Relaxed crystal structures

K2SeS4 (P-4), relaxed in HSE06+D3:
{"group": "P-4", "cell": {"a": 8.104, "c": 7.376}, "sites": [["K", "1a", 0, 0, 0], ["K", "1c", 0.5, 0.5, 0], ["K", "2g", 0, 0.5, 0.9199], ["Se", "2g", 0, 0.5, 0.4755], ["S", "4h", 0.2176, 0.516, 0.3013], ["S", "4h", 0.2232, 0.7305, 0.1558]]}

K2SeS4 (P-1), relaxed in HSE06+D3:
{"group": "P-1", "cell": {"a": 6.072, "b": 6.475, "c": 9.605, "alpha": 101.88, "beta": 95.91, "gamma": 96.58}, "sites": [["K", "2i", 0.2201, -0.1097, 0.1128], ["K", "2i", 0.7406, 0.4894, 0.2158], ["Se", "2i", 0.1961, 0.2287, 0.4312], ["S", "2i", 0.7389, -0.0339, 0.1899], ["S", "2i", 0.2319, 0.3861, 0.1084], ["S", "2i", 0.8274, 0.1445, 0.3948], ["S", "2i", 0.2574, 0.5026, 0.3267]]}

K2SeS4 (C2/m), relaxed in HSE06+D3:
{"group": "C2/m", "cell": {"a": 8.565, "b": 8.458, "c": 10.413, "beta": 102.49}, "sites": [["K", "4i", 0.2288, 0, 0.0648], ["K", "4i", 0.2618, 0, 0.728], ["Se", "4i", 0.2158, 0, 0.3946], ["S", "8j", 0.0116, 0.239, 0.8455], ["S", "8j", 0.0512, 0.2049, 0.3542]]}

Na2SeS4 (C2/c), relaxed in HSE06+D3:
{"group": "C2/c", "cell": {"a": 8.072, "b": 8.125, "c": 18.463, "beta": 89.13}, "sites": [["Na", "8f", 0.9368, 0.8592, 0.0689], ["Na", "8f", 0.9276, 0.3696, 0.0817], ["Se", "8f", 0.7458, 0.8722, 0.2213], ["S", "8f", 0.6875, 0.6096, 0.0751], ["S", "8f", 0.693, 0.1169, 0.0692], ["S", "8f", 0.6034, 0.6617, 0.1783], ["S", "8f", 0.6105, 0.0828, 0.1745]]}

Na2SeS4 (P21/c), relaxed in HSE06+D3:
{"group": "P2_1/n", "cell": {"a": 5.774, "b": 5.559, "c": 19.332, "beta": 95.86}, "sites": [["Na", "4e", 0.1168, 0.2875, 0.0566], ["Na", "4e", 0.6077, 0.7892, 0.0919], ["Se", "4e", 0.9807, 0.1908, 0.206], ["S", "4e", 0.1273, 0.7903, 0.0822], ["S", "4e", 0.6115, 0.3064, 0.0577], ["S", "4e", 0.0427, 0.8079, 0.1834], ["S", "4e", 0.6158, 0.2351, 0.1628]]}

Rb2SeS4 (C2), relaxed in r2SCAN+rVV10:
{"group": "C2", "cell": {"a": 13.134, "b": 13.234, "c": 11.754, "beta": 114.79}, "sites": [["Rb", "4c", 0.8844, 0.1288, 0.1067], ["Rb", "4c", 0.6404, 0.3819, 0.1416], ["Rb", "4c", 0.1737, 0.3793, 0.2177], ["Rb", "4c", 0.9379, 0.625, 0.2201], ["Se", "4c", 0.0671, 0.0337, 0.4017], ["Se", "4c", 0.834, 0.2636, 0.3844], ["S", "4c", 0.1651, 0.1304, 0.1864], ["S", "4c", 0.8909, 0.8763, 0.1512], ["S", "4c", 0.2155, 0.0688, 0.3626], ["S", "4c", 0.0074, 0.8772, 0.3353], ["S", "4c", 0.892, 0.3813, 0.1421], ["S", "4c", 0.6319, 0.1322, 0.113], ["S", "4c", 0.9621, 0.3121, 0.3153], ["S", "4c", 0.7551, 0.117, 0.2926]]}

Cs2SeS4 (C2), relaxed in HSE06+D3:
{"group": "C2", "cell": {"a": 13.131, "b": 13.576, "c": 11.947, "beta": 117.2}, "sites": [["Cs", "4c", 0.8843, 0.1445, 0.0836], ["Cs", "4c", 0.6459, 0.3938, 0.1424], ["Cs", "4c", 0.2266, 0.3761, 0.322], ["Cs", "4c", 0.9799, 0.6288, 0.2627], ["Se", "4c", 0.0683, 0.0455, 0.4096], ["Se", "4c", 0.8402, 0.257, 0.3844], ["S", "4c", 0.1956, 0.1361, 0.2291], ["S", "4c", 0.8909, 0.8843, 0.1651], ["S", "4c", 0.2294, 0.0724, 0.3975], ["S", "4c", 0.0148, 0.8916, 0.3475], ["S", "4c", 0.9124, 0.3871, 0.1664], ["S", "4c", 0.6308, 0.1439, 0.0996], ["S", "4c", 0.9726, 0.3078, 0.3293], ["S", "4c", 0.7611, 0.1206, 0.2751]]}

Rb2SeS4 (C2), relaxed in HSE06+D3:
{"group": "C2", "cell": {"a": 12.729, "b": 12.967, "c": 12.026, "beta": 120.15}, "sites": [["Rb", "4c", 0.8864, 0.1493, 0.0874], ["Rb", "4c", 0.642, 0.3936, 0.1455], ["Rb", "4c", 0.216, 0.3852, 0.2989], ["Rb", "4c", 0.9793, 0.6288, 0.2602], ["Se", "4c", 0.871, 0.8844, 0.1429], ["Se", "4c", 0.6263, 0.1355, 0.0905], ["S", "4c", 0.1962, 0.1393, 0.2271], ["S", "4c", 0.2402, 0.0606, 0.393], ["S", "4c", 0.0881, 0.034, 0.4069], ["S", "4c", 0.0234, 0.8874, 0.3443], ["S", "4c", 0.9014, 0.3936, 0.1534], ["S", "4c", 0.975, 0.3203, 0.3287], ["S", "4c", 0.8474, 0.269, 0.3736], ["S", "4c", 0.7835, 0.127, 0.2914]]}

Rb2SeS4 (C2), relaxed in HSE06+D3:
{"group": "C2", "cell": {"a": 13.06, "b": 12.66, "c": 11.567, "beta": 118.33}, "sites": [["Rb", "4c", 0.9934, 0.1288, 0.1582], ["Rb", "4c", 0.6914, 0.365, 0.0539], ["Rb", "4c", 0.2854, 0.3699, 0.2805], ["Rb", "4c", 1.055, 0.6159, 0.2588], ["Se", "4c", 0.2585, 0.1233, 0.156], ["Se", "4c", 0.9722, 0.3829, 0.1134], ["S", "4c", 1.0276, 0.8754, 0.2301], ["S", "4c", 0.3371, 0.0878, 0.3693], ["S", "4c", 0.2167, 0.0569, 0.4319], ["S", "4c", 0.1711, 0.8997, 0.4078], ["S", "4c", 0.7411, 0.1133, 0.1419], ["S", "4c", 1.0262, 0.3532, 0.3253], ["S", "4c", 0.8832, 0.319, 0.3487], ["S", "4c", 0.854, 0.1587, 0.3323]]}

K2SeS4 (C2), relaxed in r2SCAN+rVV10:
{"group": "C2", "cell": {"a": 12.945, "b": 12.874, "c": 11.468, "beta": 112.95}, "sites": [["K", "4c", 0.8841, 0.1288, 0.1161], ["K", "4c", 0.6369, 0.3827, 0.1473], ["K", "4c", 0.147, 0.3758, 0.1911], ["K", "4c", 0.9102, 0.6209, 0.2024], ["Se", "4c", 0.8802, 0.8751, 0.1475], ["Se", "4c", 0.6242, 0.1286, 0.1111], ["S", "4c", 0.1466, 0.1307, 0.1667], ["S", "4c", 0.1986, 0.0761, 0.3505], ["S", "4c", 0.0605, 0.0383, 0.3904], ["S", "4c", 0.0125, 0.8859, 0.3431], ["S", "4c", 0.8796, 0.3793, 0.1372], ["S", "4c", 0.9462, 0.3126, 0.3165], ["S", "4c", 0.8212, 0.2656, 0.3759], ["S", "4c", 0.7595, 0.1195, 0.3067]]}

K2SeS4 (C2), relaxed in HSE06+D3:
{"group": "C2", "cell": {"a": 12.719, "b": 12.636, "c": 11.343, "beta": 114.03}, "sites": [["K", "4c", 0.8807, 0.1288, 0.1116], ["K", "4c", 0.6326, 0.381, 0.1431], ["K", "4c", 0.1535, 0.3739, 0.2144], ["K", "4c", 0.9176, 0.6181, 0.2139], ["Se", "4c", 0.8756, 0.8724, 0.1474], ["Se", "4c", 0.6212, 0.125, 0.1062], ["S", "4c", 0.1498, 0.1291, 0.1747], ["S", "4c", 0.2037, 0.07, 0.3591], ["S", "4c", 0.0623, 0.0342, 0.3951], ["S", "4c", 0.0132, 0.8803, 0.3458], ["S", "4c", 0.8795, 0.3779, 0.1417], ["S", "4c", 0.9447, 0.312, 0.3243], ["S", "4c", 0.8159, 0.2656, 0.3787], ["S", "4c", 0.7572, 0.1172, 0.3072]]}

K2SeS4 (P212121), relaxed in HSE06+D3:
{"group": "P2_12_12_1", "cell": {"a": 6.264, "b": 6.733, "c": 17.416}, "sites": [["K", "4a", 0.8558, 0.0914, 0.0614], ["K", "4a", 0.3609, 0.6757, 0.1207], ["Se", "4a", 0.3601, 0.1627, 0.1135], ["S", "4a", 0.3958, 0.3093, 0.2268], ["S", "4a", 0.1144, 0.2797, 0.2855], ["S", "4a", 0.1171, 0.0272, 0.352], ["S", "4a", 0.2023, 0.0949, 0.4626]]}

K2SeS4 (P-1), relaxed in HSE06+D3:
{"group": "P-1", "cell": {"a": 5.874, "b": 6.371, "c": 10.789, "alpha": 110.54, "beta": 92.59, "gamma": 90.85}, "sites": [["K", "2i", 0.2512, 0.8465, 0.0631], ["K", "2i", 0.764, 0.5712, 0.2847], ["Se", "2i", 0.2546, 0.3883, 0.1271], ["S", "2i", 0.7616, 0.9608, 0.1745], ["S", "2i", 0.8556, 0.128, 0.3703], ["S", "2i", 0.2046, 0.1791, 0.3846], ["S", "2i", 0.2682, 0.4672, 0.3448]]}

Na2SeS4 (P21/c), relaxed in r2SCAN+rVV10:
{"group": "P2_1/n", "cell": {"a": 6.264, "b": 5.55, "c": 19.291, "beta": 96.5}, "sites": [["Na", "4e", 0.1389, 0.2779, 0.046], ["Na", "4e", 0.5797, 0.7722, 0.1297], ["Se", "4e", 0.62, 0.3194, 0.0541], ["S", "4e", 0.1427, 0.787, 0.085], ["S", "4e", 0.0381, 0.8211, 0.1831], ["S", "4e", 0.9951, 0.186, 0.201], ["S", "4e", 0.6737, 0.2553, 0.1699]]}

MgAl2S4 (P-3m1), relaxed in HSE06+D3:
{"group": "P-3m1", "cell": {"a": 3.65, "c": 11.976}, "sites": [["Al", "2d", "1/3", "2/3", 0.2076], ["Mg", "1b", 0, 0, 0.5], ["S", "2d", "1/3", "2/3", 0.3865], ["S", "2d", "1/3", "2/3", 0.8716]]}

CaAl2S4 (P-3m1), relaxed in r2SCAN+rVV10:
{"group": "P-3m1", "cell": {"a": 3.774, "c": 12.562}, "sites": [["Al", "2d", "1/3", "2/3", 0.1994], ["Ca", "1b", 0, 0, 0.5], ["S", "2d", "1/3", "2/3", 0.3705], ["S", "2d", "1/3", "2/3", 0.8725]]}

Al2GeS4 (P31m), relaxed in HSE06+D3:
{"group": "P31m", "cell": {"a": 6.304, "c": 12.704}, "sites": [["Al", "3c", 0.3335, 0, 0], ["Al", "3c", 0.6631, 0, 0.3922], ["Ge", "1a", 0, 0, 0.7543], ["Ge", "2b", "1/3", "2/3", 0.6652], ["S", "3c", 0.3314, 0, 0.3179], ["S", "3c", 0.3404, 0, 0.8309], ["S", "3c", 0.6674, 0, 0.0757], ["S", "3c", 0.6713, 0, 0.5623]]}
